Relaxed structures from a DFT study of the gas-phase protolysis CuCl + HN(CH3)2 → Cu(N(CH3)2) + HCl

They can include metastable forms and fragments. Learned potentials proposed many of the starting structures.

The reactants' complex (2 C, 1 Cl, 1 Cu, 7 H and 1 N atoms, singlet), relaxed in ωB97X-D3(BJ):
12
pbc="F F F"
Cu -0.479 -1.468 1.199
Cl -1.23 -3.196 2.104
C -0.874 1.059 -0.072
H -1.477 1.325 0.807
H -0.478 1.978 -0.538
H -1.523 0.546 -0.795
N 0.215 0.146 0.333
H 0.773 0.622 1.037
C 1.102 -0.182 -0.801
H 1.93 -0.814 -0.45
H 0.532 -0.745 -1.553
H 1.51 0.73 -1.271
